Relaxed point defects in Ti3Ni4 (R-3)

Each is one defect in a periodic cell, named by the atoms that it adds and removes. Nearby atoms may have rearranged, and its site needn't be the most stable one. Unless it was free, the lattice is the bulk crystal's, which may come from another functional.

One interstitial He atom (HeNi8Ti6), relaxed in r2SCAN with the lattice free:
15
Lattice="-0.0525 -0.1742 5.0364 5.5903 -2.8539 -11.6979 5.4683 3.0671 11.5808" pbc="T T T"
Ti 6.515 -1.691 -3.031
He 8.08 -0.788 -2.899
Ni 2.642 -0.437 -1.507
Ti 4.986 -0.873 -0.708
Ni 7.386 -0.895 -0.413
Ti 2.144 -0.213 1.065
Ni 4.498 -0.572 1.8
Ni 6.391 0.828 3.16
Ti 8.926 0.633 3.929
Ni 4.003 1.141 5.293
Ti 6.409 0.994 5.743
Ni 8.867 0.866 6.493
Ti 3.85 1.367 7.757
Ni 5.334 2.814 11.825
Ni 5.383 2.557 14.296
